Relaxed structures from a DFT study of the etch step *AlF2 + *F → AlF3(g) (the Al is an adatom, and takes F from the terrace) on NiAl(110) with 4.3 F per nm² on its terrace

They can include metastable forms and reference structures, such as a clean host or a free molecule. Learned potentials proposed many of the starting structures, and made any amorphous part.

A slab (Al33F6Ni32), relaxed in r2SCAN+rVV10 with the first 32 atoms held:
71
Lattice="11.4299 0 0 -5.7149 8.0822 0 0 0 22.5" pbc="T T F"
Al 1.429 0 6
Al 4.286 0 6
Al 7.144 0 6
Al 10.001 0 6
Ni 0 2.021 6
Ni 2.857 2.021 6
Ni 5.715 2.021 6
Ni 8.572 2.021 6
Al -1.429 4.041 6
Al 1.429 4.041 6
Al 4.286 4.041 6
Al 7.144 4.041 6
Ni -2.857 6.062 6
Ni 0 6.062 6
Ni 2.857 6.062 6
Ni 5.715 6.062 6
Ni 0 0 8.021
Ni 2.857 0 8.021
Ni 5.715 0 8.021
Ni 8.572 0 8.021
Al -1.429 2.021 8.021
Al 1.429 2.021 8.021
Al 4.286 2.021 8.021
Al 7.144 2.021 8.021
Ni -2.857 4.041 8.021
Ni 0 4.041 8.021
Ni 2.858 4.041 8.021
Ni 5.715 4.041 8.021
Al -4.286 6.062 8.021
Al -1.429 6.062 8.021
Al 1.429 6.062 8.021
Al 4.286 6.062 8.021
Ni 0.009 1.958 10.013
Ni 2.868 2.042 9.98
Ni 5.705 2.043 9.981
Ni 8.563 1.96 10.015
Al -1.428 4.023 10.014
Al 1.415 4.024 10.005
Al 7.158 4.026 10.006
Al 4.286 4.058 9.988
Al -4.279 8.054 10.009
Al -1.428 8.065 9.952
Al 1.421 8.054 10.01
Ni 2.809 6.036 10.128
Ni 5.762 6.037 10.128
Al 4.286 8.043 10.052
Ni -2.855 6.042 10.173
Ni -0.001 6.042 10.175
Ni 2.938 0.038 11.821
Ni 5.635 0.04 11.823
Ni 0.056 0.058 11.942
Ni 8.515 0.058 11.942
Ni -0.002 3.864 11.874
Ni 8.577 3.863 11.875
Ni 2.883 3.996 11.919
Ni 5.688 3.996 11.918
Al 10.002 1.939 12.112
Al 1.499 2.024 12.108
Al 4.285 1.984 12.083
Al 7.073 2.026 12.109
Al 4.285 6.1 12.111
Al -1.428 6.067 12.306
Al 1.365 5.898 12.363
Al 7.207 5.899 12.359
F -2.735 5.715 13.537
F -0.12 5.73 13.542
F -4.903 7.035 13.503
F 2.059 7.03 13.506
Al 4.285 4.113 13.897
F 4.29 5.887 13.977
F 4.282 3.483 15.412

A slab (Al33F6Ni32), relaxed in r2SCAN+rVV10 with the first 32 atoms held:
71
Lattice="11.4299 0 0 -5.7149 8.0822 0 0 0 22.5" pbc="T T F"
Al 1.429 0 6
Al 4.286 0 6
Al 7.144 0 6
Al 10.001 0 6
Ni 0 2.021 6
Ni 2.857 2.021 6
Ni 5.715 2.021 6
Ni 8.572 2.021 6
Al -1.429 4.041 6
Al 1.429 4.041 6
Al 4.286 4.041 6
Al 7.144 4.041 6
Ni -2.857 6.062 6
Ni 0 6.062 6
Ni 2.857 6.062 6
Ni 5.715 6.062 6
Ni 0 0 8.021
Ni 2.857 0 8.021
Ni 5.715 0 8.021
Ni 8.572 0 8.021
Al -1.429 2.021 8.021
Al 1.429 2.021 8.021
Al 4.286 2.021 8.021
Al 7.144 2.021 8.021
Ni -2.857 4.041 8.021
Ni 0 4.041 8.021
Ni 2.858 4.041 8.021
Ni 5.715 4.041 8.021
Al -4.286 6.062 8.021
Al -1.429 6.062 8.021
Al 1.429 6.062 8.021
Al 4.286 6.062 8.021
Al 1.426 0.021 10.006
Al 4.286 0.037 10.029
Al 7.147 0.021 10.006
Al 10.001 0.031 9.983
Al 4.286 4.032 9.977
Al -1.429 4.07 10.005
Al 1.421 4.07 10.014
Al 7.151 4.07 10.015
Ni 2.889 6.046 10.018
Ni 5.683 6.046 10.018
Ni -2.865 6.117 10.007
Ni 0.008 6.118 10.006
Ni 2.786 2.048 10.073
Ni 5.787 2.048 10.073
Ni 0 2.046 10.162
Ni 8.572 2.046 10.163
Ni 2.879 8.06 11.828
Ni 5.694 8.06 11.828
Ni 2.912 4.063 11.927
Ni 5.66 4.06 11.929
Ni -2.842 4.164 11.873
Ni -0.015 4.165 11.872
Ni -2.878 8.044 11.925
Ni 0.021 8.047 11.926
Al 4.284 2.036 11.972
Al 1.463 6.048 12.102
Al 7.11 6.047 12.102
Al -1.428 6.101 12.124
Al -1.427 2.102 12.343
Al 4.287 6.173 12.253
Al 1.387 2.168 12.414
Al 7.188 2.168 12.419
F 2.44 1.273 13.53
F 6.146 1.265 13.536
F -0.076 1.904 13.587
F 8.655 1.908 13.589
Al 4.283 4.123 13.934
F 4.287 5.882 14.154
F 4.283 3.371 15.389

A slab (Al33F6Ni32), relaxed in r2SCAN+rVV10 with the first 32 atoms held:
71
Lattice="11.4299 0 0 -5.7149 8.0822 0 0 0 22.5" pbc="T T F"
Al 1.429 0 6
Al 4.286 0 6
Al 7.144 0 6
Al 10.001 0 6
Ni 0 2.021 6
Ni 2.857 2.021 6
Ni 5.715 2.021 6
Ni 8.572 2.021 6
Al -1.429 4.041 6
Al 1.429 4.041 6
Al 4.286 4.041 6
Al 7.144 4.041 6
Ni -2.857 6.062 6
Ni 0 6.062 6
Ni 2.857 6.062 6
Ni 5.715 6.062 6
Ni 0 0 8.021
Ni 2.857 0 8.021
Ni 5.715 0 8.021
Ni 8.572 0 8.021
Al -1.429 2.021 8.021
Al 1.429 2.021 8.021
Al 4.286 2.021 8.021
Al 7.144 2.021 8.021
Ni -2.857 4.041 8.021
Ni 0 4.041 8.021
Ni 2.858 4.041 8.021
Ni 5.715 4.041 8.021
Al -4.286 6.062 8.021
Al -1.429 6.062 8.021
Al 1.429 6.062 8.021
Al 4.286 6.062 8.021
Al 1.426 0.004 9.972
Al 10.02 0.002 9.992
Ni 2.828 2.033 9.988
Al -1.439 4.042 9.99
Al 1.42 4.037 10.026
Al 4.294 4.018 9.988
Al 7.157 4.023 10.005
Ni 5.718 6.01 10.009
Ni -2.876 6.07 9.97
Ni 0.019 6.097 10.048
Al -1.45 8.081 10.002
Ni -0.013 2.033 10.124
Ni 5.757 2.01 10.079
Ni 2.87 6.023 10.101
Al 1.44 8.077 10.053
Ni 8.563 2.007 10.198
Ni -5.646 8.026 11.838
Ni 2.989 8.027 11.847
Ni 2.769 0.006 11.895
Ni 2.909 3.979 11.928
Ni 5.709 3.977 11.919
Ni -2.84 4.116 11.866
Ni -0.068 4.116 11.864
Ni -0.122 8.033 11.894
Al 4.212 1.966 12.023
Al 7.157 6.025 12.124
Al -1.487 6.088 12.12
Al 1.433 5.951 12.203
Al 4.387 6.088 12.187
Al 1.415 2.046 12.267
Al -1.376 2.014 12.378
Al 7.236 2.115 12.455
F 6.275 1.129 13.519
F 1.964 6.931 13.52
F 0.05 2.026 13.59
F 8.725 2.011 13.641
Al 4.308 4.066 13.917
F 4.355 5.831 14.069
F 4.32 3.362 15.397

A slab (Al32F3Ni32), relaxed in r2SCAN+rVV10 with the first 32 atoms held:
67
Lattice="11.4299 0 0 -5.7149 8.0822 0 0 0 22.5" pbc="T T F"
Al 1.429 0 6
Al 4.286 0 6
Al 7.144 0 6
Al 10.001 0 6
Ni 0 2.021 6
Ni 2.857 2.021 6
Ni 5.715 2.021 6
Ni 8.572 2.021 6
Al -1.429 4.041 6
Al 1.429 4.041 6
Al 4.286 4.041 6
Al 7.144 4.041 6
Ni -2.857 6.062 6
Ni 0 6.062 6
Ni 2.857 6.062 6
Ni 5.715 6.062 6
Ni 0 0 8.021
Ni 2.857 0 8.021
Ni 5.715 0 8.021
Ni 8.572 0 8.021
Al -1.429 2.021 8.021
Al 1.429 2.021 8.021
Al 4.286 2.021 8.021
Al 7.144 2.021 8.021
Ni -2.857 4.041 8.021
Ni 0 4.041 8.021
Ni 2.858 4.041 8.021
Ni 5.715 4.041 8.021
Al -4.286 6.062 8.021
Al -1.429 6.062 8.021
Al 1.429 6.062 8.021
Al 4.286 6.062 8.021
Al 1.422 0.009 10.01
Al 4.283 0.029 10.036
Ni 2.822 2.031 9.994
Al 4.283 4.029 10.022
Al 7.157 4.041 10.011
Al -1.43 4.056 10.005
Al 1.417 4.052 10.013
Ni 2.865 6.045 9.98
Ni 5.719 6.034 9.983
Ni -2.862 6.094 9.975
Ni 0 6.118 10.01
Al 4.302 8.08 9.982
Al 7.153 0.019 10.056
Ni -0.019 2.031 10.127
Ni 5.752 2.026 10.097
Ni 8.585 2.018 10.183
Ni 2.808 0.036 11.918
Ni 2.822 4.038 11.918
Ni 5.749 4.027 11.901
Ni -2.846 4.141 11.874
Ni -0.024 4.152 11.869
Ni 2.976 7.991 11.855
Ni 5.705 7.998 11.861
Ni -0.038 8.047 11.955
Al 4.213 2.06 12.085
Al 4.306 5.998 12.134
Al -4.286 6.064 12.141
Al -1.46 6.11 12.128
Al 1.458 6.061 12.099
Al 1.404 2.034 12.252
Al -1.367 2.038 12.368
Al 7.249 2.103 12.424
F 6.264 1.236 13.583
F 0.06 2.041 13.589
F 8.742 1.996 13.626

A slab (Al32F3Ni32), relaxed in r2SCAN+rVV10 with the first 32 atoms held:
67
Lattice="11.4299 0 0 -5.7149 8.0822 0 0 0 22.5" pbc="T T F"
Al 1.429 0 6
Al 4.286 0 6
Al 7.144 0 6
Al 10.001 0 6
Ni 0 2.021 6
Ni 2.857 2.021 6
Ni 5.715 2.021 6
Ni 8.572 2.021 6
Al -1.429 4.041 6
Al 1.429 4.041 6
Al 4.286 4.041 6
Al 7.144 4.041 6
Ni -2.857 6.062 6
Ni 0 6.062 6
Ni 2.857 6.062 6
Ni 5.715 6.062 6
Ni 0 0 8.021
Ni 2.857 0 8.021
Ni 5.715 0 8.021
Ni 8.572 0 8.021
Al -1.429 2.021 8.021
Al 1.429 2.021 8.021
Al 4.286 2.021 8.021
Al 7.144 2.021 8.021
Ni -2.857 4.041 8.021
Ni 0 4.041 8.021
Ni 2.858 4.041 8.021
Ni 5.715 4.041 8.021
Al -4.286 6.062 8.021
Al -1.429 6.062 8.021
Al 1.429 6.062 8.021
Al 4.286 6.062 8.021
Al 7.152 0.004 10.003
Al 9.992 0.003 10.004
Ni 0 2.021 9.974
Ni 2.857 1.988 9.972
Ni 5.715 2.021 9.974
Ni 8.572 2.055 9.972
Al 1.438 4.039 10.003
Al 4.277 4.039 10.004
Al -1.427 4.057 10.025
Al 7.142 4.057 10.025
Ni -2.857 6.063 10.027
Al -4.287 8.068 10.025
Al -1.427 8.068 10.024
Ni 0.023 6.063 10.128
Ni 5.691 6.063 10.129
Ni 2.857 6.063 10.156
Ni -0.036 0.082 11.865
Ni 5.75 0.082 11.865
Ni 8.572 0.083 11.869
Ni 0.035 3.964 11.866
Ni 2.857 3.963 11.87
Ni 5.68 3.964 11.866
Ni -2.857 4.092 11.934
Ni -2.857 8.036 11.932
Al 1.448 1.988 12.127
Al 4.267 1.988 12.127
Al -1.448 2.057 12.127
Al 7.163 2.058 12.127
Al -1.391 6.064 12.263
Al 7.107 6.064 12.263
Al 1.447 6.063 12.384
Al 4.269 6.063 12.383
F 0.026 6.072 13.59
F 2.858 6.07 13.635
F 5.691 6.069 13.589

A slab (Al32F3Ni32), relaxed in r2SCAN+rVV10 with the first 32 atoms held:
67
Lattice="11.4299 0 0 -5.7149 8.0822 0 0 0 22.5" pbc="T T F"
Al 1.429 0 6
Al 4.286 0 6
Al 7.144 0 6
Al 10.001 0 6
Ni 0 2.021 6
Ni 2.857 2.021 6
Ni 5.715 2.021 6
Ni 8.572 2.021 6
Al -1.429 4.041 6
Al 1.429 4.041 6
Al 4.286 4.041 6
Al 7.144 4.041 6
Ni -2.857 6.062 6
Ni 0 6.062 6
Ni 2.857 6.062 6
Ni 5.715 6.062 6
Ni 0 0 8.021
Ni 2.857 0 8.021
Ni 5.715 0 8.021
Ni 8.572 0 8.021
Al -1.429 2.021 8.021
Al 1.429 2.021 8.021
Al 4.286 2.021 8.021
Al 7.144 2.021 8.021
Ni -2.857 4.041 8.021
Ni 0 4.041 8.021
Ni 2.858 4.041 8.021
Ni 5.715 4.041 8.021
Al -4.286 6.062 8.021
Al -1.429 6.062 8.021
Al 1.429 6.062 8.021
Al 4.286 6.062 8.021
Ni 0.005 2.037 9.979
Ni 2.86 2.04 9.98
Ni 5.713 1.986 9.976
Ni 8.573 1.976 10
Al -1.438 4.033 10.016
Al 4.298 4.038 10.011
Al 7.143 4.027 10.004
Al 1.424 4.051 10.021
Ni -0.029 6.052 9.999
Al -4.276 8.081 9.989
Al -1.434 8.071 10.011
Al 1.428 8.054 10.034
Al 4.293 8.064 10.05
Ni -2.876 6.052 10.127
Ni 2.892 6.054 10.102
Ni 5.725 6.061 10.174
Ni 8.542 0.036 11.944
Ni 0.092 0.086 11.861
Ni 2.847 0.079 11.861
Ni 5.729 3.943 11.873
Ni 8.548 3.933 11.868
Ni -0.028 4.048 11.923
Ni 2.884 4.032 11.891
Ni -0.039 8.042 11.919
Al -1.405 2.021 12.106
Al 4.29 2.012 12.138
Al 7.116 1.974 12.13
Al 1.441 2.073 12.131
Al 1.375 6.025 12.111
Al -1.454 6.048 12.255
Al -4.235 6.037 12.367
Al 4.38 5.978 12.406
F -2.811 6.052 13.589
F 5.856 6.136 13.616
F 3.288 6.696 13.583

A slab (Al32F3Ni32), relaxed in r2SCAN+rVV10 with the first 32 atoms held:
67
Lattice="11.4299 0 0 -5.7149 8.0822 0 0 0 22.5" pbc="T T F"
Al 1.429 0 6
Al 4.286 0 6
Al 7.144 0 6
Al 10.001 0 6
Ni 0 2.021 6
Ni 2.857 2.021 6
Ni 5.715 2.021 6
Ni 8.572 2.021 6
Al -1.429 4.041 6
Al 1.429 4.041 6
Al 4.286 4.041 6
Al 7.144 4.041 6
Ni -2.857 6.062 6
Ni 0 6.062 6
Ni 2.857 6.062 6
Ni 5.715 6.062 6
Ni 0 0 8.021
Ni 2.857 0 8.021
Ni 5.715 0 8.021
Ni 8.572 0 8.021
Al -1.429 2.021 8.021
Al 1.429 2.021 8.021
Al 4.286 2.021 8.021
Al 7.144 2.021 8.021
Ni -2.857 4.041 8.021
Ni 0 4.041 8.021
Ni 2.858 4.041 8.021
Ni 5.715 4.041 8.021
Al -4.286 6.062 8.021
Al -1.429 6.062 8.021
Al 1.429 6.062 8.021
Al 4.286 6.062 8.021
Ni -0.014 2.036 9.972
Ni 8.582 2.036 9.974
Al 1.414 4.042 10.003
Al 4.285 4.038 10.049
Al 7.163 4.045 9.997
Al -1.429 4.056 10.026
Ni -2.863 6.066 10.016
Ni 0.007 6.063 10.017
Al -4.294 8.078 10.006
Al -1.426 8.064 10.043
Al 1.435 8.077 10.005
Al 4.284 8.08 9.99
Ni 2.88 1.999 10.064
Ni 5.697 2.002 10.057
Ni 2.871 6.055 10.121
Ni 5.701 6.055 10.115
Ni 5.829 3.938 11.842
Ni -0.036 0.054 11.858
Ni 8.602 0.059 11.858
Ni 2.754 3.932 11.852
Ni -2.858 4.067 11.923
Ni -0.004 4.063 11.925
Ni -2.911 8.05 11.921
Ni 0.06 8.04 11.925
Al 1.359 1.983 12.108
Al 7.207 1.986 12.117
Al -1.432 2.052 12.129
Al -1.43 6.074 12.16
Al 1.458 6.055 12.243
Al 7.112 6.065 12.236
Al 4.301 1.891 12.27
Al 4.28 6.113 12.314
F 2.912 5.819 13.523
F 5.642 5.776 13.511
F 4.218 2.777 13.726

A slab (Al32F3Ni32), relaxed in r2SCAN+rVV10 with the first 32 atoms held:
67
Lattice="11.4299 0 0 -5.7149 8.0822 0 0 0 22.5" pbc="T T F"
Al 1.429 0 6
Al 4.286 0 6
Al 7.144 0 6
Al 10.001 0 6
Ni 0 2.021 6
Ni 2.857 2.021 6
Ni 5.715 2.021 6
Ni 8.572 2.021 6
Al -1.429 4.041 6
Al 1.429 4.041 6
Al 4.286 4.041 6
Al 7.144 4.041 6
Ni -2.857 6.062 6
Ni 0 6.062 6
Ni 2.857 6.062 6
Ni 5.715 6.062 6
Ni 0 0 8.021
Ni 2.857 0 8.021
Ni 5.715 0 8.021
Ni 8.572 0 8.021
Al -1.429 2.021 8.021
Al 1.429 2.021 8.021
Al 4.286 2.021 8.021
Al 7.144 2.021 8.021
Ni -2.857 4.041 8.021
Ni 0 4.041 8.021
Ni 2.858 4.041 8.021
Ni 5.715 4.041 8.021
Al -4.286 6.062 8.021
Al -1.429 6.062 8.021
Al 1.429 6.062 8.021
Al 4.286 6.062 8.021
Al 7.153 0.003 10.004
Al 9.99 0.003 10.003
Ni -0.001 2.019 9.974
Ni 2.857 1.987 9.972
Ni 5.717 2.022 9.973
Ni 8.572 2.056 9.972
Al 1.439 4.038 10.004
Al 4.276 4.038 10.003
Al -1.426 4.056 10.026
Al 7.142 4.059 10.025
Ni -2.855 6.063 10.029
Al -4.288 8.066 10.026
Al -1.425 8.069 10.025
Ni 0.024 6.062 10.129
Ni 5.687 6.063 10.129
Ni 2.855 6.062 10.156
Ni -0.04 0.08 11.866
Ni 5.754 0.082 11.868
Ni 8.573 0.084 11.87
Ni 0.037 3.963 11.867
Ni 2.858 3.96 11.871
Ni 5.678 3.964 11.867
Ni -2.858 4.092 11.933
Ni -2.854 8.034 11.932
Al 1.448 1.985 12.129
Al 4.268 1.986 12.127
Al -1.449 2.057 12.129
Al 7.163 2.057 12.129
Al -1.392 6.062 12.264
Al 7.104 6.064 12.26
Al 1.444 6.063 12.383
Al 4.266 6.062 12.385
F 0.017 6.067 13.59
F 2.854 6.074 13.635
F 5.69 6.063 13.59

A slab (Al32F3Ni32), relaxed in r2SCAN+rVV10 with the first 32 atoms held:
67
Lattice="11.4299 0 0 -5.7149 8.0822 0 0 0 22.5" pbc="T T F"
Al 1.429 0 6
Al 4.286 0 6
Al 7.144 0 6
Al 10.001 0 6
Ni 0 2.021 6
Ni 2.857 2.021 6
Ni 5.715 2.021 6
Ni 8.572 2.021 6
Al -1.429 4.041 6
Al 1.429 4.041 6
Al 4.286 4.041 6
Al 7.144 4.041 6
Ni -2.857 6.062 6
Ni 0 6.062 6
Ni 2.857 6.062 6
Ni 5.715 6.062 6
Ni 0 0 8.021
Ni 2.857 0 8.021
Ni 5.715 0 8.021
Ni 8.572 0 8.021
Al -1.429 2.021 8.021
Al 1.429 2.021 8.021
Al 4.286 2.021 8.021
Al 7.144 2.021 8.021
Ni -2.857 4.041 8.021
Ni 0 4.041 8.021
Ni 2.858 4.041 8.021
Ni 5.715 4.041 8.021
Al -4.286 6.062 8.021
Al -1.429 6.062 8.021
Al 1.429 6.062 8.021
Al 4.286 6.062 8.021
Al 7.179 0.012 9.969
Ni -0.024 1.999 9.966
Ni 5.703 2.037 10.036
Ni 8.581 2.059 9.978
Al 1.422 4.026 9.983
Al 4.282 4.05 10.021
Al -1.429 4.059 10.01
Al 7.144 4.06 10.028
Ni -2.851 6.079 10.048
Ni 5.701 6.059 10.015
Al -4.298 8.071 10.041
Al 4.281 8.072 10.011
Ni 2.877 1.982 10.051
Ni 0.03 6.07 10.107
Ni 2.839 6.055 10.119
Al -1.422 8.076 10.063
Ni 5.893 0.095 11.819
Ni 8.576 0.09 11.869
Ni 0.02 3.984 11.853
Ni 2.803 3.953 11.85
Ni -2.83 4.08 11.928
Ni 5.694 4.08 11.931
Ni 5.646 8.06 11.933
Ni -2.92 8.017 11.959
Al -1.432 2.041 12.134
Al 1.353 1.993 12.078
Al 7.187 2.106 12.124
Al 4.319 2.088 12.224
Al -1.39 6.034 12.191
Al 7.106 6.06 12.16
Al 4.224 6.049 12.264
Al 1.419 6.038 12.359
F -0.073 6.321 13.521
F 3.892 1.106 13.585
F 2.798 6.085 13.595

A slab (Al33F6Ni32), relaxed in r2SCAN+rVV10 with the first 32 atoms held:
71
Lattice="11.4299 0 0 -5.7149 8.0822 0 0 0 22.5" pbc="T T F"
Al 1.429 0 6
Al 4.286 0 6
Al 7.144 0 6
Al 10.001 0 6
Ni 0 2.021 6
Ni 2.857 2.021 6
Ni 5.715 2.021 6
Ni 8.572 2.021 6
Al -1.429 4.041 6
Al 1.429 4.041 6
Al 4.286 4.041 6
Al 7.144 4.041 6
Ni -2.857 6.062 6
Ni 0 6.062 6
Ni 2.857 6.062 6
Ni 5.715 6.062 6
Ni 0 0 8.021
Ni 2.857 0 8.021
Ni 5.715 0 8.021
Ni 8.572 0 8.021
Al -1.429 2.021 8.021
Al 1.429 2.021 8.021
Al 4.286 2.021 8.021
Al 7.144 2.021 8.021
Ni -2.857 4.041 8.021
Ni 0 4.041 8.021
Ni 2.858 4.041 8.021
Ni 5.715 4.041 8.021
Al -4.286 6.062 8.021
Al -1.429 6.062 8.021
Al 1.429 6.062 8.021
Al 4.286 6.062 8.021
Al 1.431 0.012 10.009
Al 4.283 0.012 10.009
Ni 2.857 2.029 10.028
Al -1.451 4.042 9.98
Al 1.416 4.023 10.017
Al 4.298 4.023 10.017
Al 7.166 4.042 9.979
Ni -2.858 6.097 9.964
Ni 0.009 6.052 9.998
Ni 5.707 6.052 9.998
Al 1.434 8.074 9.998
Al 4.281 8.074 9.997
Ni -0.029 2.014 10.12
Ni 5.743 2.014 10.12
Ni 8.573 2.012 10.136
Ni 2.857 6.011 10.058
Ni -0.092 4.106 11.832
Ni 5.807 4.105 11.832
Ni 0.015 8.005 11.848
Ni 2.858 7.98 11.844
Ni 5.698 8.005 11.848
Ni 2.858 0.044 11.913
Ni 2.857 3.936 11.922
Ni -2.858 4.098 11.858
Al -4.241 6.093 12.123
Al -1.473 6.092 12.123
Al 1.398 2.015 12.259
Al 4.317 2.016 12.26
Al 1.389 6.028 12.269
Al 4.326 6.027 12.271
Al 7.161 2.01 12.367
Al 9.984 2.011 12.368
F 8.573 1.915 13.613
F -0.011 2.032 13.572
F 5.729 2.034 13.573
F 1.547 5.759 14.135
F 4.168 5.755 14.136
Al 2.856 4.54 14.168
F 2.855 3.687 15.569

A slab (Al33F6Ni32), relaxed in r2SCAN+rVV10 with the first 32 atoms held:
71
Lattice="11.4299 0 0 -5.7149 8.0822 0 0 0 22.5" pbc="T T F"
Al 1.429 0 6
Al 4.286 0 6
Al 7.144 0 6
Al 10.001 0 6
Ni 0 2.021 6
Ni 2.857 2.021 6
Ni 5.715 2.021 6
Ni 8.572 2.021 6
Al -1.429 4.041 6
Al 1.429 4.041 6
Al 4.286 4.041 6
Al 7.144 4.041 6
Ni -2.857 6.062 6
Ni 0 6.062 6
Ni 2.857 6.062 6
Ni 5.715 6.062 6
Ni 0 0 8.021
Ni 2.857 0 8.021
Ni 5.715 0 8.021
Ni 8.572 0 8.021
Al -1.429 2.021 8.021
Al 1.429 2.021 8.021
Al 4.286 2.021 8.021
Al 7.144 2.021 8.021
Ni -2.857 4.041 8.021
Ni 0 4.041 8.021
Ni 2.858 4.041 8.021
Ni 5.715 4.041 8.021
Al -4.286 6.062 8.021
Al -1.429 6.062 8.021
Al 1.429 6.062 8.021
Al 4.286 6.062 8.021
Al 1.43 0.01 10.009
Al 4.284 0.011 10.01
Ni 2.856 2.028 10.029
Al -1.452 4.042 9.98
Al 1.416 4.022 10.019
Al 4.299 4.02 10.017
Al 7.167 4.04 9.979
Ni 5.705 6.05 9.997
Ni -2.857 6.096 9.962
Ni 0.008 6.05 9.998
Al 1.435 8.073 9.998
Al 4.281 8.072 9.997
Ni -0.028 2.012 10.121
Ni 5.744 2.011 10.123
Ni 8.574 2.009 10.136
Ni 2.858 6.008 10.054
Ni -0.096 4.101 11.833
Ni 5.809 4.102 11.832
Ni 0.018 7.998 11.849
Ni 2.859 7.972 11.844
Ni 5.697 8.002 11.85
Ni 2.855 0.041 11.912
Ni 2.859 3.933 11.924
Ni -2.859 4.093 11.861
Al -4.241 6.091 12.121
Al -1.475 6.09 12.124
Al 1.398 2.011 12.261
Al 4.318 2.011 12.262
Al 1.39 6.023 12.273
Al 4.325 6.025 12.271
Al 7.162 2.007 12.369
Al 9.983 2.006 12.37
F 8.571 1.901 13.614
F -0.008 2.03 13.574
F 5.728 2.026 13.574
F 1.547 5.746 14.139
F 4.171 5.754 14.137
Al 2.863 4.536 14.172
F 2.867 3.682 15.571

A slab (Al33F6Ni32), relaxed in r2SCAN+rVV10 with the first 32 atoms held:
71
Lattice="11.4299 0 0 -5.7149 8.0822 0 0 0 22.5" pbc="T T F"
Al 1.429 0 6
Al 4.286 0 6
Al 7.144 0 6
Al 10.001 0 6
Ni 0 2.021 6
Ni 2.857 2.021 6
Ni 5.715 2.021 6
Ni 8.572 2.021 6
Al -1.429 4.041 6
Al 1.429 4.041 6
Al 4.286 4.041 6
Al 7.144 4.041 6
Ni -2.857 6.062 6
Ni 0 6.062 6
Ni 2.857 6.062 6
Ni 5.715 6.062 6
Ni 0 0 8.021
Ni 2.857 0 8.021
Ni 5.715 0 8.021
Ni 8.572 0 8.021
Al -1.429 2.021 8.021
Al 1.429 2.021 8.021
Al 4.286 2.021 8.021
Al 7.144 2.021 8.021
Ni -2.857 4.041 8.021
Ni 0 4.041 8.021
Ni 2.858 4.041 8.021
Ni 5.715 4.041 8.021
Al -4.286 6.062 8.021
Al -1.429 6.062 8.021
Al 1.429 6.062 8.021
Al 4.286 6.062 8.021
Al 4.307 0.009 9.968
Ni -0.01 1.963 10.017
Ni 8.569 1.982 9.967
Ni 2.873 2.055 9.999
Ni 5.715 2.054 10.007
Al -1.439 4.03 9.994
Al 1.382 4.032 9.964
Al 7.178 4.046 9.973
Al 4.295 4.055 10.045
Ni 2.837 6.035 10.033
Al 4.283 8.048 10.034
Al 1.425 8.07 10.004
Ni -0.025 6.059 10.121
Ni 5.74 6.059 10.146
Al -4.277 8.065 10.055
Ni -2.844 6.08 10.177
Ni 3.012 0.123 11.84
Ni -0.055 3.925 11.847
Ni 5.695 0.105 11.855
Ni 8.583 3.946 11.863
Ni 2.738 4.039 11.865
Ni 5.854 4.056 11.853
Ni 2.82 8.032 11.907
Ni 11.379 0.049 11.956
Al 1.451 2.02 12.075
Al 7.178 2.001 12.134
Al 9.956 1.97 12.133
Al 1.395 6.059 12.209
Al 4.325 2.106 12.33
Al 4.224 6.003 12.275
Al -1.36 6.062 12.348
Al -4.143 5.998 12.404
F 6.362 6.957 13.536
F 0.079 5.987 13.551
F -2.662 6.087 13.612
Al 3.228 4.049 14.13
F 4.24 5.522 14.112
F 4.306 2.63 14.171
F 2.319 4.06 15.495
